Relaxed structures: P42/n Hf3Ge(100) on Cm AlGa3N4(010) [wurtzite (11-20)]

2 cells of Hf3Ge(100) on 2 of AlGa3N4(010), with [001] along [101]; the film is strained by +0.6% and −4.8% in the plane and +1.6% along its normal. The learned potential PET-MAD placed the film on the substrate, for up to three pairs of terminations. DFT then relaxed up to 6 Å on each side of the interface, with the rest of the substrate held and the rest of the film rigid, and the same atoms of each slab alone.

The interface (24 Al, 72 Ga, 24 Ge, 72 Hf and 96 N atoms), relaxed in r2SCAN+rVV10:
288
Lattice="0.0009 10.2742 0 -10.9508 0 0 0 0 48" pbc="T T F"
N -10.074 0.645 6.548
N -4.598 0.645 6.548
N -10.047 5.853 6.59
N -4.572 5.853 6.59
N -8.239 8.364 6.603
N -2.763 8.364 6.603
N -8.195 3.216 6.656
N -2.72 3.216 6.656
Ga -9.868 2.449 6.812
Ga -4.393 2.449 6.812
Ga -8.413 5.029 6.797
Ga -2.938 5.029 6.797
Al -9.858 7.612 6.831
Al -4.383 7.612 6.831
Ga -8.393 10.172 6.8
Ga -2.918 10.172 6.8
Ga -5.501 0.002 8.116
Ga -0.025 0.002 8.116
Al -7.286 2.589 8.149
Al -1.81 2.589 8.149
Ga -5.489 5.155 8.117
Ga -0.014 5.155 8.117
Ga -7.281 7.72 8.127
Ga -1.806 7.72 8.127
N -7.305 0.691 8.156
N -1.829 0.691 8.156
N -5.515 3.203 8.166
N -0.04 3.203 8.166
N -7.301 5.781 8.158
N -1.826 5.781 8.158
N -10.914 8.324 8.181
N -5.439 8.324 8.181
N -10.051 0.633 9.737
N -4.576 0.633 9.737
N -10.042 5.814 9.742
N -4.567 5.814 9.742
N -8.237 8.336 9.75
N -2.762 8.336 9.75
Ga -8.213 0.014 9.774
Ga -2.738 0.014 9.774
Ga -10.031 2.582 9.774
Ga -4.556 2.582 9.774
N -8.167 3.173 9.755
N -2.692 3.173 9.755
Ga -8.22 5.136 9.767
Ga -2.744 5.136 9.767
Al -10.029 7.716 9.773
Al -4.553 7.716 9.773
N -7.292 0.689 11.33
N -1.817 0.689 11.33
Al -7.297 2.587 11.33
Al -1.822 2.587 11.33
N -5.51 3.205 11.33
N -0.035 3.205 11.33
Ga -10.941 5.158 11.33
Ga -5.465 5.158 11.33
N -7.299 5.774 11.33
N -1.823 5.774 11.33
Ga -7.298 7.718 11.33
Ga -1.823 7.718 11.33
N -10.909 8.312 11.33
N -5.434 8.312 11.33
Ga -5.475 10.273 11.33
Ga 0.001 10.273 11.33
Ga -8.204 0.021 12.911
Ga -2.728 0.021 12.911
N -10.037 0.637 12.911
N -4.562 0.637 12.911
Ga -10.037 2.581 12.911
Ga -4.561 2.581 12.911
N -8.172 3.175 12.911
N -2.697 3.175 12.911
Ga -8.213 5.136 12.911
Ga -2.737 5.136 12.911
N -10.03 5.827 12.911
N -4.554 5.827 12.911
Al -10.035 7.724 12.911
Al -4.559 7.724 12.911
N -8.247 8.342 12.911
N -2.772 8.342 12.911
N -7.292 0.689 14.492
N -1.817 0.689 14.492
Al -7.297 2.587 14.492
Al -1.822 2.587 14.492
N -5.51 3.205 14.492
N -0.035 3.205 14.492
Ga -10.941 5.158 14.492
Ga -5.465 5.158 14.492
N -7.299 5.774 14.492
N -1.823 5.774 14.492
Ga -7.298 7.718 14.492
Ga -1.823 7.718 14.492
N -10.909 8.312 14.492
N -5.434 8.312 14.492
Ga -5.475 10.273 14.492
Ga 0.001 10.273 14.492
Ga -8.204 0.021 16.073
Ga -2.728 0.021 16.073
N -10.037 0.637 16.073
N -4.562 0.637 16.073
Ga -10.037 2.581 16.073
Ga -4.561 2.581 16.073
N -8.172 3.175 16.073
N -2.697 3.175 16.073
Ga -8.213 5.136 16.073
Ga -2.737 5.136 16.073
N -10.03 5.827 16.073
N -4.554 5.827 16.073
Al -10.035 7.724 16.073
Al -4.559 7.724 16.073
N -8.247 8.342 16.073
N -2.772 8.342 16.073
N -7.292 0.689 17.653
N -1.817 0.689 17.653
Al -7.297 2.587 17.653
Al -1.822 2.587 17.653
N -5.51 3.205 17.653
N -0.035 3.205 17.653
Ga -10.941 5.158 17.653
Ga -5.465 5.158 17.653
N -7.299 5.774 17.653
N -1.823 5.774 17.653
Ga -7.298 7.718 17.653
Ga -1.823 7.718 17.653
N -10.909 8.312 17.653
N -5.434 8.312 17.653
Ga -5.475 10.273 17.653
Ga 0.001 10.273 17.653
Ga -8.211 0.021 19.243
Ga -2.736 0.013 19.198
N -4.57 0.637 19.234
Ga -10.035 2.584 19.25
Ga -4.57 2.578 19.223
N -8.179 3.178 19.247
N -2.71 3.183 19.193
Ga -8.22 5.142 19.246
Ga -2.745 5.133 19.2
N -4.563 5.82 19.234
Al -4.568 7.719 19.219
N -2.777 8.345 19.204
N -10.04 0.637 19.255
N -10.033 5.824 19.256
Al -10.028 7.728 19.253
N -8.242 8.342 19.256
N -1.788 0.7 20.724
Al -1.793 2.591 20.731
N -1.792 5.791 20.724
N -7.323 0.683 20.845
Al -7.327 2.586 20.844
N -5.551 3.21 20.773
Ga -5.503 5.154 20.807
N -7.331 5.774 20.849
Ga -1.78 7.72 20.75
N -5.484 8.317 20.76
Ga -5.509 10.267 20.806
Ga -10.929 0.013 20.874
N -0.002 3.209 20.855
Ga -10.921 5.168 20.875
Ga -7.332 7.719 20.875
N -10.873 8.322 20.855
Ga -2.762 0.03 22.238
N -2.757 3.23 22.201
Ga -2.773 5.162 22.241
N -2.817 8.379 22.223
N -4.578 0.658 22.349
Ga -4.577 2.585 22.313
Al -4.578 7.725 22.294
N -4.578 5.837 22.352
Ga -8.177 0.005 22.456
N -10.004 0.657 22.497
Ga -10.04 2.61 22.505
N -8.16 3.176 22.494
Ga -8.184 5.146 22.468
N -10 5.838 22.497
Al -10.052 7.75 22.509
N -8.232 8.329 22.541
N -1.775 0.788 23.673
Al -1.887 2.664 23.723
N -1.782 5.862 23.684
N -5.372 8.35 23.843
N -5.439 3.215 23.908
Ga -2.001 7.829 23.852
N -7.243 0.664 24.047
Al -7.186 2.543 24.024
N -0.138 3.261 24.002
N -0.097 8.374 23.988
Ga -5.31 0.091 24.074
Ga -5.313 5.25 24.085
N -7.257 5.747 24.074
Ga -10.884 0.107 24.155
Ga -10.887 5.26 24.151
Ga -7.204 7.721 24.178
Hf -2.445 0.417 25.535
Hf -2.45 5.535 25.544
Hf -4.325 8.249 25.638
Hf -4.309 3.117 25.66
Hf -8.161 5.058 25.822
Hf -8.156 10.175 25.779
Hf -0.549 3.228 26.107
Hf -0.533 8.355 26.068
Ge -8.912 2.369 26.535
Ge -8.958 7.48 26.623
Hf -5.163 0.61 26.948
Hf -5.161 5.749 26.966
Hf -10.885 0.693 27.609
Hf -6.608 3.225 27.633
Hf -10.908 5.833 27.646
Hf -6.607 8.354 27.596
Ge -2.605 1.898 27.692
Ge -2.602 7.039 27.691
Hf -2.767 4.449 28.391
Hf -2.76 9.584 28.379
Hf -7.694 0.817 28.814
Hf -7.696 5.965 28.833
Hf -9.717 3.423 28.967
Hf -9.723 8.576 28.997
Ge -5.322 4.718 29.537
Ge -5.32 9.851 29.523
Hf -4.563 2.112 29.661
Hf -4.564 7.251 29.662
Hf -1.535 2.116 30.218
Hf -1.541 7.252 30.23
Ge -0.811 4.727 30.33
Ge -0.82 9.865 30.332
Hf -7.426 3.394 30.848
Hf -7.42 8.535 30.851
Hf -9.419 0.831 31.1
Hf -9.419 5.968 31.1
Hf -3.368 4.443 31.454
Hf -3.367 9.58 31.454
Hf -6.155 0.729 31.93
Hf -6.154 5.866 31.93
Ge -3.511 1.842 32.207
Ge -3.51 6.979 32.207
Hf -10.518 3.297 32.357
Hf -10.518 8.434 32.357
Hf -1.079 0.703 33.057
Hf -1.078 5.84 33.057
Ge -8.086 2.161 33.205
Ge -8.086 7.298 33.205
Hf -5.441 3.274 33.485
Hf -5.44 8.411 33.485
Hf -8.231 4.697 33.958
Hf -8.231 9.834 33.958
Hf -2.178 3.176 34.309
Hf -2.177 8.313 34.309
Hf -4.207 0.612 34.574
Hf -4.206 5.749 34.574
Ge -10.782 4.41 35.011
Ge -10.781 9.547 35.011
Hf -10.037 1.876 35.174
Hf -10.037 7.013 35.174
Hf -7.035 1.882 35.771
Hf -7.035 7.019 35.771
Ge -6.287 4.415 35.935
Ge -6.287 9.552 35.935
Hf -1.92 0.647 36.367
Hf -1.919 5.784 36.367
Hf -3.936 3.188 36.648
Hf -3.936 8.326 36.648
Hf -8.826 4.688 36.992
Hf -8.825 9.826 36.992
Hf -0.674 3.302 37.502
Hf -0.674 8.439 37.502
Ge -8.988 2.149 37.689
Ge -8.987 7.286 37.689
Hf -5.047 0.712 37.913
Hf -5.047 5.849 37.913
Hf -6.562 3.282 38.598
Hf -6.562 8.419 38.598
Ge -2.616 1.903 38.77
Ge -2.616 7.04 38.77
Hf -10.928 0.747 38.974
Hf -10.928 5.884 38.974
Hf -7.632 0.755 39.668
Hf -2.771 4.515 39.684
Hf -7.632 5.892 39.668
Hf -2.771 9.652 39.684
Hf -9.612 3.416 39.968
Hf -9.611 8.553 39.968
Ge -5.367 4.683 40.643
Ge -5.367 9.82 40.643
Hf -4.573 2.077 40.659
Hf -4.572 7.214 40.659
Hf -1.422 2.055 41.209
Hf -1.422 7.192 41.209
Ge -0.632 4.618 41.462
Ge -0.632 9.755 41.462

The strained slab of P42/n Hf3Ge(100) alone (24 Ge and 72 Hf atoms), relaxed in r2SCAN+rVV10:
96
Lattice="0.0009 10.2742 0 -10.9508 0 0 0 0 30.24" pbc="T T F"
Hf -2.181 0.498 7.176
Hf -2.18 5.635 7.176
Hf -3.977 3.264 7.397
Hf -3.976 8.402 7.397
Hf -8.661 4.831 7.722
Hf -8.66 9.968 7.722
Hf -0.633 3.292 8.037
Hf -0.633 8.43 8.037
Ge -8.974 2.268 8.145
Ge -8.973 7.406 8.145
Hf -5.107 0.691 8.406
Hf -5.107 5.829 8.406
Hf -6.551 3.299 9.132
Hf -6.551 8.436 9.132
Ge -2.629 1.9 9.364
Ge -2.629 7.037 9.364
Hf -10.928 0.763 9.458
Hf -10.928 5.9 9.458
Hf -2.771 4.486 10.021
Hf -2.77 9.623 10.021
Hf -7.671 0.846 10.393
Hf -7.67 5.983 10.393
Hf -9.688 3.509 10.574
Hf -9.688 8.646 10.575
Ge -5.313 4.758 11.094
Ge -5.313 9.895 11.094
Hf -4.582 2.148 11.27
Hf -4.582 7.286 11.27
Hf -1.553 2.165 11.868
Hf -1.552 7.302 11.868
Ge -0.82 4.769 11.998
Ge -0.819 9.906 11.998
Hf -7.402 3.436 12.464
Hf -7.402 8.573 12.464
Hf -9.424 0.873 12.72
Hf -9.423 6.01 12.72
Hf -3.372 4.485 13.074
Hf -3.372 9.622 13.074
Hf -6.159 0.771 13.549
Hf -6.159 5.908 13.549
Ge -3.515 1.884 13.826
Ge -3.514 7.021 13.826
Hf -10.522 3.339 13.977
Hf -10.522 8.476 13.977
Hf -1.083 0.745 14.677
Hf -1.082 5.882 14.677
Ge -8.091 2.203 14.825
Ge -8.09 7.34 14.825
Hf -5.445 3.316 15.105
Hf -5.444 8.453 15.105
Hf -8.236 4.739 15.577
Hf -8.235 9.876 15.577
Hf -2.182 3.217 15.928
Hf -2.181 8.355 15.928
Hf -4.211 0.654 16.193
Hf -4.21 5.791 16.193
Ge -10.786 4.451 16.631
Ge -10.786 9.589 16.631
Hf -10.041 1.917 16.794
Hf -10.041 7.054 16.794
Hf -7.04 1.924 17.391
Hf -7.039 7.061 17.391
Ge -6.291 4.457 17.555
Ge -6.291 9.594 17.555
Hf -1.924 0.689 17.986
Hf -1.924 5.826 17.986
Hf -3.94 3.23 18.268
Hf -3.94 8.367 18.268
Hf -8.83 4.73 18.611
Hf -8.83 9.867 18.611
Hf -0.679 3.344 19.122
Hf -0.678 8.481 19.122
Ge -8.992 2.191 19.308
Ge -8.992 7.328 19.308
Hf -5.052 0.754 19.533
Hf -5.051 5.891 19.533
Hf -6.567 3.324 20.218
Hf -6.566 8.461 20.218
Ge -2.621 1.945 20.39
Ge -2.62 7.082 20.39
Hf -10.932 0.789 20.594
Hf -10.932 5.926 20.594
Hf -7.636 0.797 21.287
Hf -2.775 4.557 21.304
Hf -7.636 5.934 21.287
Hf -2.775 9.694 21.304
Hf -9.616 3.457 21.588
Hf -9.616 8.595 21.588
Hf -4.577 2.119 22.279
Ge -5.371 4.725 22.262
Hf -4.577 7.256 22.279
Ge -5.371 9.862 22.262
Hf -1.427 2.097 22.829
Hf -1.426 7.234 22.829
Ge -0.636 4.66 23.082
Ge -0.636 9.797 23.082

The interface (24 Al, 72 Ga, 24 Ge, 72 Hf and 96 N atoms), relaxed in r2SCAN+rVV10:
288
Lattice="0.0009 10.2742 0 -10.9508 0 0 0 0 48" pbc="T T F"
N -10.074 0.645 6.62
N -4.598 0.645 6.62
N -8.195 3.216 6.728
N -2.72 3.216 6.728
N -10.047 5.853 6.662
N -4.572 5.853 6.662
N -8.239 8.364 6.675
N -2.763 8.364 6.675
Ga -9.868 2.449 6.884
Ga -4.393 2.449 6.884
Ga -8.413 5.029 6.869
Ga -2.938 5.029 6.869
Al -9.858 7.612 6.903
Al -4.383 7.612 6.903
Ga -8.393 10.172 6.872
Ga -2.918 10.172 6.872
Ga -5.501 0.002 8.188
Ga -0.025 0.002 8.188
N -7.305 0.691 8.229
N -1.829 0.691 8.229
Al -7.286 2.589 8.221
Al -1.81 2.589 8.221
N -5.515 3.203 8.239
N -0.04 3.203 8.239
Ga -5.489 5.155 8.189
Ga -0.014 5.155 8.189
N -7.301 5.781 8.23
N -1.826 5.781 8.23
Ga -7.281 7.72 8.2
Ga -1.806 7.72 8.2
N -10.914 8.324 8.253
N -5.439 8.324 8.253
Ga -8.213 0.014 9.846
Ga -2.738 0.014 9.846
N -10.051 0.633 9.809
N -4.576 0.633 9.809
Ga -10.031 2.582 9.846
Ga -4.556 2.582 9.846
N -8.167 3.173 9.827
N -2.692 3.173 9.827
Ga -8.22 5.136 9.839
Ga -2.744 5.136 9.839
N -10.042 5.814 9.814
N -4.567 5.814 9.814
Al -10.029 7.716 9.846
Al -4.553 7.716 9.846
N -8.237 8.336 9.822
N -2.762 8.336 9.822
N -7.292 0.689 11.402
N -1.817 0.689 11.402
Al -7.297 2.587 11.402
Al -1.822 2.587 11.402
N -5.51 3.205 11.402
N -0.035 3.205 11.402
Ga -10.941 5.158 11.402
Ga -5.465 5.158 11.402
N -7.299 5.774 11.402
N -1.823 5.774 11.402
Ga -7.298 7.718 11.402
Ga -1.823 7.718 11.402
N -10.909 8.312 11.402
N -5.434 8.312 11.402
Ga -5.475 10.273 11.402
Ga 0.001 10.273 11.402
Ga -8.204 0.021 12.983
Ga -2.728 0.021 12.983
N -10.037 0.637 12.983
N -4.562 0.637 12.983
Ga -10.037 2.581 12.983
Ga -4.561 2.581 12.983
N -8.172 3.175 12.983
N -2.697 3.175 12.983
Ga -8.213 5.136 12.983
Ga -2.737 5.136 12.983
N -10.03 5.827 12.983
N -4.554 5.827 12.983
Al -10.035 7.724 12.983
Al -4.559 7.724 12.983
N -8.247 8.342 12.983
N -2.772 8.342 12.983
N -7.292 0.689 14.564
N -1.817 0.689 14.564
Al -7.297 2.587 14.564
Al -1.822 2.587 14.564
N -5.51 3.205 14.564
N -0.035 3.205 14.564
Ga -10.941 5.158 14.564
Ga -5.465 5.158 14.564
N -7.299 5.774 14.564
N -1.823 5.774 14.564
Ga -7.298 7.718 14.564
Ga -1.823 7.718 14.564
N -10.909 8.312 14.564
N -5.434 8.312 14.564
Ga -5.475 10.273 14.564
Ga 0.001 10.273 14.564
Ga -8.204 0.021 16.145
Ga -2.728 0.021 16.145
N -10.037 0.637 16.145
N -4.562 0.637 16.145
Ga -10.037 2.581 16.145
Ga -4.561 2.581 16.145
N -8.172 3.175 16.145
N -2.697 3.175 16.145
Ga -8.213 5.136 16.145
Ga -2.737 5.136 16.145
N -10.03 5.827 16.145
N -4.554 5.827 16.145
Al -10.035 7.724 16.145
Al -4.559 7.724 16.145
N -8.247 8.342 16.145
N -2.772 8.342 16.145
N -7.292 0.689 17.725
N -1.817 0.689 17.725
Al -7.297 2.587 17.725
Al -1.822 2.587 17.725
N -5.51 3.205 17.725
N -0.035 3.205 17.725
Ga -10.941 5.158 17.725
Ga -5.465 5.158 17.725
N -7.299 5.774 17.725
N -1.823 5.774 17.725
Ga -7.298 7.718 17.725
Ga -1.823 7.718 17.725
N -10.909 8.312 17.725
N -5.434 8.312 17.725
Ga -5.475 10.273 17.725
Ga 0.001 10.273 17.725
Ga -8.209 0.023 19.282
Ga -2.733 0.017 19.318
N -10.04 0.648 19.294
N -4.564 0.632 19.319
Ga -10.042 2.588 19.303
Ga -4.552 2.577 19.307
N -8.183 3.189 19.273
N -2.692 3.174 19.319
Ga -8.217 5.141 19.284
Ga -2.741 5.138 19.321
N -10.034 5.831 19.296
N -4.555 5.818 19.318
Al -10.039 7.73 19.301
Al -4.546 7.72 19.311
N -2.757 8.338 19.327
N -8.25 8.352 19.28
N -7.27 0.702 20.826
Al -7.277 2.595 20.811
N -7.276 5.794 20.827
Ga -7.27 7.727 20.823
Ga -0.035 0.014 20.855
N -1.847 0.68 20.922
Al -1.82 2.584 20.913
N -5.484 3.195 20.9
N -0.043 3.228 20.872
Ga -5.445 5.153 20.932
Ga -0.025 5.171 20.858
N -1.85 5.772 20.924
Ga -1.822 7.717 20.938
N -10.925 8.34 20.862
N -5.407 8.304 20.901
Ga -5.453 10.269 20.932
N -8.195 3.242 22.337
Ga -8.228 0.057 22.363
N -10.05 0.708 22.385
Ga -8.236 5.179 22.363
N -10.047 5.886 22.393
Al -10.061 7.783 22.447
N -8.267 8.399 22.354
N -4.554 0.608 22.54
Ga -10.051 2.645 22.461
Ga -4.496 2.55 22.476
N -2.657 3.157 22.521
Ga -2.721 5.121 22.545
N -4.543 5.793 22.536
Al -4.505 7.696 22.489
Ga -2.717 10.259 22.54
N -2.724 8.307 22.562
Al -7.183 2.648 23.76
Ga -7.227 7.795 23.818
N -7.297 0.78 23.868
N -7.292 5.843 23.878
Ga -10.862 0.172 24.04
N -5.433 3.181 24.029
N -5.389 8.313 24.013
N -10.912 8.369 24.016
N -0.026 3.227 24.064
Ga -10.861 5.33 24.053
N -1.83 0.645 24.172
Al -1.839 2.566 24.163
N -1.838 5.707 24.195
Ga -5.453 0.053 24.269
Ga -5.438 5.188 24.256
Ga -1.915 7.732 24.311
Hf -8.468 0.797 25.578
Hf -8.45 5.922 25.582
Hf -2.917 5.047 25.914
Hf -2.919 10.207 25.895
Hf -5.076 2.523 26.032
Ge -7.822 3.384 26.028
Hf -5.118 7.65 26.028
Ge -7.841 8.545 26.041
Hf -10.594 8.702 26.023
Hf -10.568 3.588 26.06
Hf -2.109 2.421 27.246
Hf -2.138 7.562 27.23
Ge -10.556 1.151 27.35
Ge -10.557 6.296 27.353
Hf -6.471 5.024 27.633
Hf -6.462 10.179 27.624
Ge -4.035 0.948 28.313
Ge -4.04 6.083 28.321
Hf -8.167 2.393 28.419
Hf -8.153 7.525 28.413
Hf -1.415 4.9 28.657
Hf -1.419 10.029 28.654
Hf -4.237 3.562 29.106
Hf -4.239 8.699 29.103
Hf -9.103 5.077 29.442
Hf -9.101 10.209 29.438
Hf -0.22 2.37 29.801
Hf -0.216 7.513 29.797
Ge -6.76 3.841 30.209
Ge -6.757 8.979 30.203
Hf -6.02 1.234 30.372
Hf -6.02 6.371 30.374
Hf -3.019 1.232 30.949
Hf -3.019 6.369 30.949
Ge -2.278 3.834 31.118
Ge -2.277 8.971 31.118
Hf -8.853 2.499 31.556
Hf -8.853 7.636 31.556
Hf -10.882 5.074 31.812
Hf -10.881 10.211 31.812
Hf -4.83 3.549 32.166
Hf -4.83 8.686 32.166
Hf -7.617 4.972 32.642
Hf -7.616 10.109 32.642
Ge -4.973 0.947 32.919
Ge -4.973 6.085 32.919
Hf -1.03 2.403 33.069
Hf -1.029 7.54 33.069
Hf -2.541 4.946 33.769
Hf -2.54 10.083 33.769
Ge -9.549 1.267 33.917
Ge -9.548 6.404 33.917
Hf -6.903 2.38 34.197
Hf -6.902 7.517 34.197
Hf -9.694 3.803 34.67
Hf -9.693 8.94 34.67
Hf -3.64 2.281 35.021
Hf -3.64 7.418 35.021
Hf -5.668 4.855 35.286
Hf -5.668 9.992 35.286
Ge -1.293 3.515 35.723
Ge -1.293 8.652 35.723
Hf -0.549 0.981 35.886
Hf -0.548 6.118 35.886
Hf -8.483 0.968 36.462
Hf -8.483 6.105 36.462
Ge -7.727 3.499 36.632
Ge -7.727 8.636 36.632
Hf -3.39 4.85 37.145
Hf -3.39 9.987 37.145
Hf -5.372 2.301 37.376
Hf -5.372 7.439 37.376
Hf -10.273 3.802 37.711
Hf -10.273 8.939 37.711
Hf -2.099 2.429 38.245
Hf -2.098 7.567 38.245
Ge -10.427 1.252 38.387
Ge -10.426 6.389 38.387
Hf -6.509 4.946 38.611
Hf -6.508 10.083 38.611
Hf -8.023 2.383 39.302
Hf -8.022 7.52 39.302
Ge -4.04 0.966 39.589
Ge -4.04 6.103 39.589
Hf -1.44 5.048 39.728
Hf -1.439 10.185 39.728
Hf -4.231 3.55 40.12
Hf -4.23 8.687 40.12
Hf -9.096 5.006 40.41
Hf -9.095 10.143 40.41
Hf -0.07 2.617 40.575
Hf -0.069 7.754 40.575
Hf -6.13 1.108 41.31
Hf -6.129 6.245 41.31
Ge -6.738 3.718 41.386
Ge -6.737 8.855 41.386

The strained slab of P42/n Hf3Ge(100) alone (24 Ge and 72 Hf atoms), relaxed in r2SCAN+rVV10:
96
Lattice="0.0009 10.2742 0 -10.9508 0 0 0 0 30.24" pbc="T T F"
Ge -7.71 3.626 7.118
Ge -7.709 8.763 7.118
Hf -8.355 1.089 7.242
Hf -8.354 6.226 7.242
Hf -3.528 4.712 7.983
Hf -3.527 9.849 7.983
Hf -5.384 2.334 8.097
Hf -5.384 7.471 8.097
Hf -10.2 3.826 8.416
Hf -10.2 8.963 8.416
Hf -2.068 2.322 8.828
Hf -2.068 7.459 8.828
Ge -10.443 1.258 8.934
Ge -10.443 6.395 8.934
Hf -6.482 4.947 9.238
Hf -6.482 10.084 9.238
Hf -7.937 2.41 9.916
Hf -7.937 7.547 9.916
Ge -4.056 0.972 10.154
Ge -4.055 6.109 10.154
Hf -1.429 4.932 10.279
Hf -1.429 10.069 10.279
Hf -4.194 3.554 10.814
Hf -4.194 8.691 10.814
Hf -9.092 5.061 11.146
Hf -9.091 10.198 11.146
Hf -0.157 2.529 11.369
Hf -0.156 7.666 11.369
Ge -6.736 3.845 11.896
Ge -6.735 8.982 11.896
Hf -6.006 1.238 12.078
Hf -6.006 6.375 12.078
Hf -2.975 1.236 12.649
Hf -2.975 6.373 12.649
Ge -2.234 3.838 12.818
Ge -2.234 8.975 12.818
Hf -8.809 2.503 13.256
Hf -8.809 7.64 13.256
Hf -10.838 5.078 13.512
Hf -10.837 10.215 13.512
Hf -4.786 3.553 13.866
Hf -4.786 8.69 13.866
Hf -7.573 4.976 14.342
Hf -7.572 10.113 14.342
Ge -4.929 0.952 14.619
Ge -4.929 6.089 14.619
Hf -0.986 2.407 14.769
Hf -0.985 7.544 14.769
Hf -2.497 4.95 15.469
Hf -2.496 10.087 15.469
Ge -9.505 1.271 15.617
Ge -9.505 6.408 15.617
Hf -6.859 2.384 15.897
Hf -6.859 7.521 15.897
Hf -9.65 3.807 16.369
Hf -9.649 8.944 16.369
Hf -3.596 2.285 16.721
Hf -3.596 7.423 16.721
Hf -5.625 4.859 16.986
Hf -5.624 9.996 16.986
Ge -1.249 3.519 17.423
Ge -1.249 8.656 17.423
Hf -0.505 0.985 17.586
Hf -0.504 6.122 17.586
Hf -8.439 0.972 18.162
Hf -8.439 6.109 18.162
Ge -7.683 3.503 18.331
Ge -7.683 8.64 18.331
Hf -3.346 4.854 18.845
Hf -3.346 9.992 18.845
Hf -5.329 2.306 19.076
Hf -5.328 7.443 19.076
Hf -10.229 3.806 19.411
Hf -10.229 8.943 19.411
Hf -2.055 2.434 19.945
Hf -2.054 7.571 19.945
Ge -10.383 1.257 20.087
Ge -10.382 6.394 20.087
Hf -6.465 4.95 20.311
Hf -6.464 10.087 20.311
Hf -7.979 2.387 21.002
Hf -7.978 7.524 21.002
Ge -3.997 0.97 21.289
Ge -3.996 6.107 21.289
Hf -1.396 5.052 21.428
Hf -1.395 10.189 21.428
Hf -4.187 3.554 21.82
Hf -4.186 8.691 21.82
Hf -9.052 5.01 22.11
Hf -9.052 10.147 22.11
Hf -0.026 2.621 22.275
Hf -0.025 7.758 22.275
Hf -6.086 1.112 23.01
Hf -6.085 6.249 23.01
Ge -6.694 3.722 23.086
Ge -6.694 8.859 23.086
